Relaxed structures from a DFT study of interstitial Cu at the single Shockley stacking fault (4,2) on (0001) in SiC (P63mc)

They can include metastable forms and reference structures, such as a clean host or a free molecule. Learned potentials proposed many of the starting structures, and made any amorphous part.

A guest at one site (C144CuSi144, charge +1), relaxed in r2SCAN:
289
Lattice="9.2357 -5.3322 0 0 10.6644 0 -1.5393 -0.8887 30.214" pbc="T T T"
Si 4.619 -2.667 0.002
Si 7.697 -2.667 0.002
Si 0.001 -0.001 0.002
Si 3.08 -0.001 0.002
Si 6.158 -0.001 0.002
Si 1.54 2.666 0.002
Si 4.619 2.666 0.002
Si 7.697 2.666 0.002
Si 0.001 5.332 0.002
Si 3.08 5.332 0.002
Si 6.158 5.332 0.002
Si 1.54 7.998 0.002
C 4.619 -2.667 1.894
C 7.697 -2.667 1.894
C 0.001 -0.001 1.894
C 3.079 -0.001 1.894
C 6.158 -0.001 1.894
C 1.54 2.665 1.894
C 4.619 2.665 1.894
C 7.697 2.665 1.894
C 0.001 5.332 1.894
C 3.079 5.332 1.894
C 6.158 5.332 1.894
C 1.54 7.998 1.894
Si 6.158 -3.555 2.515
Si 1.54 -0.889 2.515
Si 4.619 -0.889 2.515
Si 7.697 -0.889 2.515
Si 0.001 1.777 2.515
Si 3.079 1.777 2.515
Si 6.158 1.777 2.515
Si 1.54 4.443 2.515
Si 4.619 4.443 2.515
Si 7.697 4.443 2.515
Si 0.001 7.109 2.515
Si 3.079 7.109 2.515
C 6.158 -3.555 4.403
C 1.54 -0.889 4.403
C 4.619 -0.889 4.403
C 7.697 -0.889 4.403
C 0.001 1.777 4.403
C 3.079 1.777 4.403
C 6.158 1.777 4.403
C 1.54 4.443 4.403
C 4.619 4.443 4.403
C 7.697 4.443 4.403
C 0.001 7.109 4.403
C 3.079 7.109 4.403
Si 7.697 -4.444 5.024
Si 3.08 -1.778 5.024
Si 6.158 -1.778 5.024
Si 1.54 0.888 5.024
Si 4.619 0.888 5.024
Si 7.697 0.888 5.024
Si 0.001 3.554 5.024
Si 3.079 3.554 5.024
Si 6.158 3.554 5.024
Si 1.54 6.22 5.024
Si 4.619 6.22 5.024
Si 0 8.886 5.024
C 7.697 -4.445 6.914
C 3.08 -1.778 6.914
C 6.158 -1.778 6.915
C 1.54 0.888 6.915
C 4.619 0.887 6.914
C 7.697 0.888 6.914
C 0.001 3.555 6.914
C 3.079 3.555 6.914
C 6.157 3.554 6.915
C 1.54 6.221 6.915
C 4.618 6.22 6.914
C 0 8.886 6.914
Si 4.619 -2.667 7.539
Si 7.698 -2.667 7.537
Si 0.001 -0.001 7.538
Si 3.079 -0.001 7.538
Si 6.159 -0.001 7.539
Si 1.54 2.666 7.538
Si 4.617 2.665 7.537
Si 7.696 2.665 7.538
Si 0.001 5.333 7.539
Si 3.079 5.333 7.539
Si 6.157 5.331 7.538
Si 1.54 7.999 7.537
C 4.621 -2.667 9.437
C 7.7 -2.669 9.434
C 0 -0.001 9.436
C 3.079 -0.001 9.436
C 6.159 -0.002 9.437
C 1.54 2.666 9.436
C 4.615 2.664 9.434
C 7.695 2.665 9.437
C 0.001 5.334 9.437
C 3.079 5.334 9.437
C 6.156 5.33 9.437
C 1.54 8.002 9.434
Si 7.696 -4.446 10.049
Si 3.081 -1.778 10.049
Si 6.164 -1.781 10.048
Si 4.619 0.886 10.049
Si 0.001 3.556 10.049
Si 3.078 3.556 10.049
Si 6.152 3.551 10.048
Si 1.54 6.227 10.048
Si -0.001 8.886 10.049
Si 1.54 0.888 10.051
Si 7.697 0.888 10.055
Si 4.618 6.22 10.055
C 7.695 -4.449 11.945
C 3.085 -1.777 11.945
C 6.172 -1.786 11.94
C 1.54 0.888 11.947
C 4.621 0.883 11.945
C 6.143 3.546 11.94
C 0.004 3.559 11.945
C 3.075 3.559 11.945
C 1.54 6.237 11.94
C -0.005 8.887 11.945
C 7.697 0.888 11.952
C 4.618 6.22 11.952
Si 4.638 -0.901 12.539
Si 7.677 4.431 12.539
Si 1.54 4.466 12.539
Si 6.16 -3.56 12.572
Si 1.54 -0.892 12.556
Si 7.703 -0.888 12.572
Si -0.002 1.778 12.556
Si 3.082 1.778 12.556
Si 6.155 1.772 12.571
Si 4.613 4.444 12.572
Si -0.003 7.114 12.572
Si 3.083 7.114 12.572
C 1.54 -0.915 14.447
C 4.703 -0.937 14.435
C -0.022 1.79 14.447
C 3.102 1.79 14.447
C 7.612 4.394 14.434
C 1.54 4.54 14.435
C 6.165 -3.569 14.469
C 7.713 -0.889 14.469
C 6.151 1.763 14.469
C 4.603 4.444 14.469
C -0.007 7.122 14.469
C 3.087 7.123 14.469
Si -0.154 -0.09 15.028
Si 3.233 -0.089 15.029
Si 1.541 2.844 15.029
Si 4.637 -2.694 15.103
Si 7.69 -2.662 15.104
Si 6.191 -0.003 15.103
Si 7.678 2.638 15.103
Si 4.626 2.67 15.104
Si 6.124 5.33 15.103
Si -0.014 5.362 15.103
Si 3.094 5.362 15.103
Si 1.54 7.99 15.104
Cu 1.539 0.888 15.759
C 4.624 -2.67 16.99
C 7.699 -2.667 16.993
C -0.025 -0.015 17.014
C 3.106 -0.015 17.014
C 6.164 -0.003 16.99
C 1.541 2.696 17.014
C 4.617 2.665 16.993
C 7.692 2.662 16.99
C 0.001 5.338 16.99
C 3.08 5.338 16.99
C 6.152 5.329 16.99
C 1.54 8 16.993
Si 7.683 -4.442 17.638
Si 3.085 -1.791 17.638
Si 6.16 -1.779 17.632
Si 4.633 0.89 17.638
Si 7.697 0.888 17.633
Si -0.007 3.566 17.638
Si 3.088 3.566 17.638
Si 6.156 3.553 17.632
Si 1.54 6.223 17.632
Si 4.619 6.221 17.633
Si -0.005 8.874 17.638
Si 1.541 0.889 17.836
C 7.696 -4.443 19.529
C 3.08 -1.779 19.529
C 6.158 -1.778 19.522
C 4.621 0.889 19.529
C 7.698 0.888 19.522
C 0 3.556 19.529
C 3.081 3.556 19.529
C 6.158 3.555 19.522
C 1.54 6.221 19.522
C 4.619 6.221 19.522
C 0.001 8.885 19.529
C 1.541 0.889 19.634
Si 4.622 -2.668 20.157
Si 7.695 -2.665 20.16
Si -0.023 -0.014 20.189
Si 3.104 -0.014 20.189
Si 6.162 -0.002 20.157
Si 1.541 2.694 20.189
Si 4.621 2.667 20.16
Si 7.695 2.664 20.157
Si 0.001 5.336 20.157
Si 3.08 5.336 20.157
Si 6.155 5.331 20.157
Si 1.541 7.996 20.16
C 4.621 -2.667 22.038
C 7.698 -2.666 22.04
C 6.16 -0.002 22.038
C 4.619 2.666 22.04
C 7.696 2.665 22.038
C 0.002 5.334 22.038
C 3.08 5.334 22.038
C 6.157 5.331 22.038
C 1.541 7.998 22.04
C -0.005 -0.004 22.056
C 3.086 -0.004 22.056
C 1.541 2.673 22.056
Si 6.159 -3.557 22.676
Si 1.541 -0.892 22.683
Si 4.626 -0.893 22.684
Si 7.699 -0.888 22.676
Si -0.002 1.779 22.683
Si 3.083 1.779 22.683
Si 6.158 1.776 22.676
Si 4.618 4.444 22.676
Si 7.691 4.439 22.684
Si 1.541 4.451 22.684
Si 0 7.11 22.676
Si 3.081 7.11 22.676
C 6.159 -3.556 24.563
C 1.541 -0.89 24.567
C 4.622 -0.891 24.568
C 7.699 -0.889 24.563
C 0.001 1.777 24.567
C 3.08 1.777 24.567
C 6.158 1.776 24.563
C 1.541 4.446 24.568
C 4.618 4.443 24.563
C 7.695 4.442 24.568
C 0.001 7.11 24.563
C 3.08 7.11 24.563
Si 4.62 -2.668 25.193
Si 7.697 -2.666 25.193
Si 0 -0.001 25.194
Si 3.081 -0.001 25.194
Si 6.16 -0.001 25.193
Si 1.541 2.667 25.194
Si 4.62 2.666 25.193
Si 7.697 2.665 25.193
Si 0.001 5.333 25.193
Si 3.08 5.333 25.193
Si 6.157 5.332 25.193
Si 1.541 7.997 25.193
C 4.619 -2.667 27.075
C 7.697 -2.666 27.075
C 0.001 -0.001 27.075
C 3.08 -0.001 27.075
C 6.159 0 27.075
C 1.541 2.666 27.075
C 4.619 2.666 27.075
C 7.698 2.665 27.075
C 0.001 5.332 27.075
C 3.08 5.332 27.075
C 6.158 5.332 27.075
C 1.541 7.997 27.075
Si 7.697 -4.444 27.702
Si 3.08 -1.778 27.702
Si 6.158 -1.778 27.702
Si 1.54 0.888 27.702
Si 4.619 0.888 27.702
Si 7.698 0.888 27.703
Si 0.001 3.554 27.702
Si 3.08 3.554 27.702
Si 6.158 3.554 27.702
Si 1.54 6.22 27.702
Si 4.619 6.22 27.703
Si 0.001 8.886 27.702
C 7.697 -4.444 29.586
C 3.08 -1.778 29.586
C 6.158 -1.778 29.586
C 1.54 0.888 29.586
C 4.619 0.888 29.586
C 7.697 0.888 29.587
C 0.001 3.554 29.586
C 3.08 3.554 29.586
C 6.158 3.554 29.586
C 1.54 6.22 29.586
C 4.619 6.22 29.587
C 0.001 8.886 29.586

A guest at one site (C144CuSi144, charge +1), relaxed in r2SCAN:
289
Lattice="9.2357 -5.3322 0 0 10.6644 0 -1.5393 -0.8887 30.214" pbc="T T T"
Si 9.234 -5.333 0.009
Si 4.618 -2.663 0.009
Si 7.697 -2.666 0.01
Si 3.073 -0.013 0.015
Si 6.163 -0.013 0.015
Si 1.526 2.668 0.015
Si 7.711 2.668 0.015
Si 0.003 5.332 0.009
Si 3.071 5.344 0.015
Si 6.166 5.344 0.015
Si 1.54 7.999 0.01
Si 4.619 2.667 0.215
C 4.618 -2.665 1.899
C 7.697 -2.666 1.899
C 0 0 1.899
C 3.079 -0.001 1.906
C 6.158 -0.001 1.906
C 1.538 2.667 1.906
C 7.699 2.667 1.906
C 0.001 5.332 1.899
C 3.078 5.334 1.906
C 6.159 5.334 1.906
C 1.54 7.999 1.899
C 4.619 2.666 2.013
Si 6.158 -3.551 2.535
Si 1.537 -0.89 2.535
Si 4.618 -0.891 2.537
Si 7.7 -0.89 2.535
Si -0.003 1.776 2.535
Si 1.538 4.445 2.537
Si 7.699 4.445 2.537
Si 0.004 7.109 2.535
Si 3.079 7.114 2.535
Si 3.055 1.764 2.567
Si 6.182 1.764 2.567
Si 4.619 4.472 2.567
C 6.157 -3.553 4.416
C 1.538 -0.889 4.416
C 4.618 -0.888 4.418
C 7.699 -0.889 4.416
C -0.001 1.776 4.416
C 3.073 1.774 4.435
C 6.164 1.774 4.435
C 1.54 4.444 4.418
C 7.697 4.444 4.418
C 4.619 4.451 4.435
C 0.002 7.109 4.416
C 3.08 7.112 4.416
Si 7.696 -4.443 5.049
Si 3.078 -1.776 5.049
Si 6.159 -1.776 5.049
Si 0.001 3.554 5.049
Si 1.541 6.222 5.049
Si 0 8.886 5.049
Si 1.533 0.885 5.057
Si 4.619 0.886 5.056
Si 7.704 0.885 5.057
Si 3.076 3.557 5.056
Si 6.161 3.557 5.056
Si 4.619 6.229 5.057
C 7.696 -4.443 6.93
C 3.079 -1.777 6.93
C 6.158 -1.777 6.93
C 1.537 0.887 6.935
C 4.618 0.888 6.934
C 7.7 0.887 6.935
C 0.001 3.554 6.93
C 3.079 3.555 6.934
C 6.158 3.555 6.934
C 1.541 6.221 6.93
C 4.618 6.224 6.935
C 0 8.886 6.93
Si 4.618 -2.664 7.567
Si 7.697 -2.666 7.565
Si -0.001 -0.001 7.567
Si 3.078 -0.001 7.567
Si 6.159 -0.001 7.567
Si 1.539 2.665 7.567
Si 4.618 2.666 7.567
Si 7.698 2.665 7.567
Si 0.003 5.331 7.567
Si 3.079 5.334 7.567
Si 6.158 5.334 7.567
Si 1.54 7.998 7.565
C 4.618 -2.665 9.454
C 7.697 -2.666 9.453
C 0 -0.001 9.454
C 3.079 0 9.454
C 6.158 0 9.454
C 1.54 2.666 9.454
C 4.618 2.666 9.454
C 7.697 2.666 9.454
C 0.002 5.332 9.454
C 3.079 5.332 9.454
C 6.158 5.333 9.454
C 1.54 7.998 9.453
Si 7.697 -4.443 10.08
Si 3.079 -1.777 10.08
Si 6.158 -1.777 10.08
Si 1.539 0.888 10.08
Si 4.618 0.888 10.08
Si 7.697 0.888 10.08
Si 0.001 3.554 10.08
Si 3.079 3.555 10.08
Si 6.158 3.555 10.08
Si 1.54 6.221 10.08
Si 4.618 6.221 10.08
Si 0.001 8.887 10.08
C 7.697 -4.443 11.964
C 3.079 -1.778 11.964
C 6.158 -1.778 11.964
C 1.54 0.888 11.964
C 4.618 0.889 11.964
C 7.697 0.888 11.964
C 0 3.555 11.964
C 3.079 3.555 11.964
C 6.158 3.555 11.964
C 1.54 6.221 11.964
C 4.618 6.221 11.964
C 0.001 8.887 11.964
Si 6.158 -3.555 12.589
Si 1.54 -0.889 12.589
Si 4.618 -0.889 12.589
Si 7.697 -0.889 12.589
Si 0 1.777 12.589
Si 3.079 1.777 12.589
Si 6.158 1.777 12.589
Si 1.54 4.443 12.589
Si 4.618 4.443 12.589
Si 7.697 4.443 12.589
Si 0.001 7.109 12.589
Si 3.079 7.109 12.589
C 6.157 -3.555 14.476
C 1.54 -0.889 14.476
C 4.618 -0.889 14.476
C 7.697 -0.889 14.476
C 0 1.777 14.476
C 3.079 1.777 14.476
C 6.157 1.777 14.476
C 1.54 4.443 14.476
C 4.618 4.443 14.476
C 7.697 4.443 14.476
C 0 7.109 14.476
C 3.079 7.109 14.476
Si 4.618 -2.666 15.099
Si 7.697 -2.666 15.099
Si 0 0 15.099
Si 3.079 0 15.099
Si 6.157 0 15.099
Si 1.54 2.666 15.099
Si 4.618 2.666 15.099
Si 7.697 2.666 15.099
Si 0 5.332 15.099
Si 3.079 5.332 15.099
Si 6.157 5.332 15.099
Si 1.54 7.998 15.099
C 4.618 -2.666 16.987
C 7.697 -2.666 16.987
C 0 0 16.987
C 3.079 0 16.987
C 6.157 0 16.987
C 1.54 2.666 16.987
C 4.618 2.666 16.987
C 7.697 2.666 16.987
C 0 5.332 16.987
C 3.079 5.332 16.987
C 6.157 5.332 16.987
C 1.54 7.998 16.987
Si 7.697 -4.444 17.612
Si 3.079 -1.777 17.613
Si 6.158 -1.777 17.612
Si 1.54 0.889 17.613
Si 4.618 0.889 17.613
Si 7.697 0.889 17.612
Si 0 3.555 17.613
Si 3.079 3.555 17.613
Si 6.157 3.555 17.613
Si 1.54 6.221 17.612
Si 4.618 6.221 17.612
Si 0 8.887 17.612
C 7.696 -4.444 19.508
C 3.079 -1.777 19.509
C 6.158 -1.777 19.508
C 1.539 0.889 19.51
C 4.618 0.889 19.51
C 7.697 0.888 19.508
C 0 3.555 19.509
C 3.079 3.555 19.51
C 6.157 3.555 19.509
C 1.54 6.221 19.508
C 4.618 6.221 19.508
C 0 8.887 19.508
Si 4.619 -2.666 20.124
Si 7.696 -2.667 20.124
Si -0.001 0 20.125
Si 3.079 0 20.126
Si 6.158 0 20.125
Si 1.539 2.666 20.126
Si 4.618 2.666 20.126
Si 7.697 2.665 20.124
Si 0.001 5.333 20.124
Si 3.079 5.334 20.125
Si 6.157 5.333 20.124
Si 1.539 7.999 20.124
C 4.62 -2.665 22.016
C 7.696 -2.668 22.016
C -0.003 -0.001 22.017
C 3.079 0 22.019
C 6.16 -0.001 22.017
C 1.539 2.667 22.019
C 4.618 2.667 22.019
C 7.697 2.664 22.016
C 0.002 5.334 22.016
C 3.079 5.336 22.017
C 6.156 5.334 22.016
C 1.538 7.999 22.016
Si 6.157 -3.554 22.643
Si 1.537 -0.889 22.638
Si 4.62 -0.889 22.638
Si 7.703 -0.892 22.636
Si -0.002 1.776 22.638
Si 3.079 1.778 22.641
Si 6.159 1.776 22.638
Si 1.54 4.446 22.638
Si 4.618 4.446 22.638
Si 7.691 4.44 22.636
Si 0 7.11 22.643
Si 3.079 7.117 22.636
C 6.157 -3.554 24.544
C 1.533 -0.888 24.539
C 4.624 -0.888 24.539
C 7.711 -0.897 24.534
C -0.002 1.772 24.539
C 3.079 1.778 24.542
C 6.16 1.772 24.539
C 1.543 4.449 24.539
C 4.614 4.449 24.539
C 7.682 4.435 24.534
C 0 7.11 24.544
C 3.079 7.127 24.534
Si -0.02 -0.011 25.129
Si 3.079 -0.003 25.146
Si 6.178 -0.011 25.13
Si 1.537 2.668 25.146
Si 4.621 2.668 25.146
Si 3.079 5.356 25.13
Si 4.622 -2.661 25.163
Si 7.699 -2.671 25.163
Si 7.694 2.661 25.163
Si 0.006 5.333 25.163
Si 6.152 5.333 25.163
Si 1.536 8.003 25.163
C -0.084 -0.048 27.025
C 3.079 -0.025 27.037
C 6.241 -0.048 27.025
C 1.517 2.68 27.037
C 4.641 2.68 27.037
C 3.079 5.43 27.025
C 4.626 -2.653 27.06
C 7.704 -2.679 27.06
C 7.69 2.653 27.06
C 0.016 5.333 27.06
C 6.142 5.333 27.06
C 1.532 8.012 27.06
Si 1.386 0.801 27.618
Si 4.772 0.801 27.619
Si 3.079 3.732 27.619
Si 7.664 -4.445 27.694
Si 3.079 -1.785 27.695
Si 6.176 -1.804 27.694
Si 7.73 0.887 27.694
Si -0.007 3.559 27.695
Si 6.165 3.559 27.695
Si 1.525 6.251 27.694
Si 4.633 6.251 27.694
Si -0.018 8.86 27.694
Cu 3.078 1.778 28.354
C 7.691 -4.446 29.581
C 3.079 -1.775 29.584
C 6.163 -1.78 29.581
C 1.514 0.874 29.605
C 4.644 0.874 29.605
C 7.703 0.886 29.581
C 0.002 3.554 29.584
C 3.079 3.585 29.605
C 6.156 3.554 29.584
C 1.54 6.228 29.581
C 4.619 6.228 29.581
C -0.005 8.884 29.581

A guest at one site (C144CuSi144, charge +1), relaxed in r2SCAN:
289
Lattice="9.2357 -5.3322 0 0 10.6644 0 -1.5393 -0.8887 30.214" pbc="T T T"
Si 7.697 -2.667 0.012
Si 0.003 0.001 0.014
Si 3.079 -0.002 0.014
Si 6.158 -0.002 0.014
Si 1.539 2.666 0.014
Si 4.618 2.666 0.014
Si 7.698 2.666 0.014
Si -0.001 5.333 0.014
Si 3.078 5.332 0.014
Si 6.159 5.332 0.014
Si 1.54 7.998 0.012
Si 4.618 7.995 0.014
C 4.618 -2.668 1.901
C 7.697 -2.667 1.9
C 0.002 0 1.901
C 3.079 -0.001 1.901
C 6.158 -0.001 1.901
C 1.54 2.666 1.901
C 4.618 2.666 1.901
C 7.697 2.666 1.901
C 0 5.332 1.901
C 3.079 5.332 1.901
C 6.158 5.332 1.901
C 1.54 7.998 1.9
Si 6.158 -3.555 2.527
Si 1.54 -0.889 2.527
Si 4.618 -0.89 2.527
Si 7.697 -0.889 2.527
Si 0.001 1.777 2.527
Si 3.079 1.777 2.527
Si 6.158 1.777 2.527
Si 1.539 4.443 2.527
Si 4.618 4.443 2.527
Si 7.698 4.443 2.527
Si 0.001 7.109 2.527
Si 3.079 7.109 2.527
C 6.158 -3.555 4.411
C 1.54 -0.889 4.411
C 4.618 -0.889 4.411
C 7.697 -0.889 4.411
C 0.001 1.777 4.411
C 3.079 1.777 4.411
C 6.158 1.777 4.411
C 1.54 4.443 4.411
C 4.618 4.443 4.411
C 7.697 4.443 4.411
C 0.001 7.109 4.411
C 3.079 7.109 4.411
Si 7.697 -4.444 5.036
Si 3.079 -1.778 5.036
Si 6.158 -1.778 5.036
Si 1.54 0.888 5.036
Si 4.618 0.888 5.036
Si 7.697 0.888 5.036
Si 0.001 3.554 5.036
Si 3.079 3.554 5.036
Si 6.158 3.554 5.036
Si 1.54 6.22 5.036
Si 4.618 6.22 5.036
Si 0.001 8.887 5.036
C 7.697 -4.444 6.922
C 3.079 -1.778 6.922
C 6.158 -1.778 6.922
C 1.54 0.888 6.922
C 4.618 0.888 6.922
C 7.697 0.888 6.922
C 0.001 3.554 6.922
C 3.079 3.554 6.922
C 6.158 3.554 6.922
C 1.54 6.22 6.922
C 4.618 6.22 6.922
C 0.001 8.887 6.922
Si 4.618 -2.667 7.549
Si 7.697 -2.667 7.549
Si 0.001 0 7.549
Si 3.079 0 7.55
Si 6.157 0 7.549
Si 1.54 2.666 7.55
Si 4.618 2.666 7.549
Si 7.697 2.666 7.549
Si 0.001 5.332 7.549
Si 3.079 5.331 7.549
Si 6.158 5.332 7.549
Si 1.54 7.998 7.549
C 4.618 -2.667 9.443
C 7.697 -2.667 9.443
C 0.001 0 9.443
C 3.079 0 9.443
C 6.157 0 9.443
C 1.54 2.665 9.443
C 4.618 2.665 9.443
C 7.697 2.666 9.443
C 0 5.332 9.443
C 3.079 5.331 9.443
C 6.158 5.332 9.443
C 1.54 7.998 9.443
Si 7.697 -4.444 10.061
Si 3.079 -1.778 10.062
Si 6.157 -1.778 10.061
Si 1.54 0.888 10.063
Si 4.618 0.888 10.063
Si 7.697 0.888 10.061
Si 0.001 3.554 10.062
Si 3.079 3.554 10.063
Si 6.158 3.554 10.062
Si 1.54 6.22 10.061
Si 4.618 6.22 10.061
Si 0.001 8.887 10.061
C 7.697 -4.444 11.951
C 3.079 -1.778 11.952
C 6.157 -1.778 11.951
C 1.54 0.888 11.954
C 4.618 0.888 11.954
C 7.697 0.888 11.951
C 0.001 3.554 11.952
C 3.079 3.554 11.954
C 6.158 3.554 11.952
C 1.54 6.22 11.951
C 4.618 6.22 11.951
C 0.001 8.887 11.951
Si 6.158 -3.555 12.568
Si 1.54 -0.889 12.572
Si 4.618 -0.889 12.572
Si 7.697 -0.889 12.57
Si 0 1.777 12.572
Si 3.079 1.777 12.574
Si 6.158 1.777 12.572
Si 1.54 4.443 12.572
Si 4.618 4.443 12.572
Si 7.697 4.443 12.57
Si 0.001 7.109 12.568
Si 3.079 7.109 12.57
C 6.158 -3.555 14.459
C 1.539 -0.89 14.466
C 4.619 -0.89 14.466
C 7.697 -0.889 14.463
C 0 1.777 14.466
C 3.079 1.777 14.471
C 6.159 1.777 14.466
C 1.54 4.444 14.466
C 4.619 4.444 14.466
C 7.697 4.443 14.463
C 0.001 7.109 14.459
C 3.079 7.109 14.463
Si 4.621 -2.669 15.079
Si 7.694 -2.667 15.079
Si -0.001 -0.002 15.082
Si 3.079 -0.003 15.083
Si 6.16 -0.002 15.082
Si 1.538 2.667 15.083
Si 4.621 2.667 15.083
Si 7.7 2.665 15.079
Si 0 5.335 15.079
Si 3.079 5.334 15.082
Si 6.159 5.335 15.079
Si 1.538 7.995 15.079
C 4.623 -2.673 16.972
C 7.689 -2.667 16.972
C -0.002 -0.002 16.977
C 3.079 -0.008 16.983
C 6.161 -0.002 16.977
C 1.534 2.669 16.983
C 4.625 2.669 16.983
C 7.705 2.665 16.972
C -0.003 5.339 16.972
C 3.079 5.335 16.977
C 6.161 5.339 16.972
C 1.536 7.991 16.972
Si 7.699 -4.44 17.605
Si 3.079 -1.801 17.576
Si 6.153 -1.778 17.605
Si 1.534 0.885 17.593
Si 4.624 0.885 17.593
Si 7.695 0.892 17.605
Si -0.02 3.566 17.576
Si 3.079 3.561 17.593
Si 6.178 3.566 17.576
Si 1.538 6.217 17.605
Si 4.621 6.217 17.605
Si 0.005 8.886 17.605
C 7.703 -4.431 19.508
C 3.079 -1.873 19.475
C 6.143 -1.779 19.508
C 1.517 0.875 19.488
C 4.641 0.875 19.488
C 7.691 0.902 19.508
C -0.082 3.602 19.475
C 3.079 3.581 19.488
C 6.24 3.602 19.475
C 1.531 6.208 19.508
C 4.627 6.208 19.508
C 0.015 8.885 19.508
Si 4.633 -2.696 20.141
Si 7.665 -2.665 20.141
Si 3.079 -0.174 20.064
Si -0.007 -0.005 20.143
Si 6.166 -0.005 20.143
Si 7.73 2.667 20.141
Si 1.39 2.752 20.064
Si 4.769 2.752 20.064
Si 3.079 5.341 20.143
Si -0.017 5.359 20.141
Si 6.175 5.359 20.141
Si 1.525 7.969 20.141
Cu 3.079 1.777 20.816
C 4.619 -2.673 22.027
C 7.691 -2.664 22.027
C 0.002 0 22.031
C 6.156 0 22.031
C 7.703 2.668 22.027
C -0.005 5.335 22.027
C 3.079 5.33 22.031
C 6.163 5.335 22.027
C 1.539 7.991 22.027
C 3.079 -0.031 22.052
C 1.513 2.681 22.052
C 4.645 2.681 22.053
Si 6.158 -3.555 22.671
Si 1.532 -0.901 22.676
Si 4.627 -0.901 22.676
Si 7.695 -0.888 22.67
Si -0.014 1.776 22.676
Si 6.172 1.776 22.676
Si 7.699 4.444 22.67
Si 1.534 4.456 22.676
Si 4.624 4.456 22.676
Si 0.001 7.109 22.671
Si 3.079 7.107 22.67
Si 3.079 1.777 22.883
C 6.158 -3.555 24.56
C 1.539 -0.89 24.567
C 4.62 -0.89 24.567
C 7.697 -0.889 24.56
C -0.001 1.776 24.567
C 6.159 1.776 24.567
C 1.539 4.445 24.567
C 4.619 4.445 24.567
C 7.697 4.443 24.56
C 0.001 7.109 24.56
C 3.079 7.109 24.56
C 3.079 1.777 24.678
Si 4.619 -2.67 25.196
Si 7.694 -2.665 25.196
Si -0.002 -0.002 25.198
Si 3.079 -0.029 25.229
Si 6.16 -0.002 25.198
Si 1.515 2.68 25.229
Si 4.643 2.68 25.229
Si 7.7 2.667 25.196
Si -0.002 5.334 25.196
Si 3.079 5.334 25.198
Si 6.161 5.334 25.196
Si 1.539 7.994 25.196
C 4.618 -2.669 27.078
C 7.696 -2.665 27.078
C 0.001 0 27.079
C 3.079 -0.008 27.097
C 6.158 0 27.079
C 1.533 2.67 27.097
C 4.625 2.669 27.097
C 7.698 2.667 27.078
C -0.001 5.332 27.078
C 3.079 5.332 27.079
C 6.16 5.332 27.078
C 1.54 7.996 27.078
Si 7.697 -4.443 27.71
Si 3.079 -1.786 27.718
Si 6.156 -1.778 27.71
Si 1.537 0.886 27.718
Si 4.621 0.886 27.718
Si 7.697 0.889 27.71
Si -0.006 3.558 27.718
Si 3.079 3.558 27.718
Si 6.164 3.558 27.718
Si 1.539 6.219 27.71
Si 4.619 6.219 27.71
Si 0.002 8.886 27.71
C 7.697 -4.443 29.591
C 3.079 -1.781 29.596
C 6.157 -1.778 29.591
C 1.539 0.888 29.596
C 4.619 0.888 29.596
C 7.697 0.889 29.591
C -0.002 3.556 29.596
C 3.079 3.555 29.596
C 6.161 3.556 29.596
C 1.54 6.22 29.591
C 4.619 6.22 29.591
C 0.001 8.886 29.591
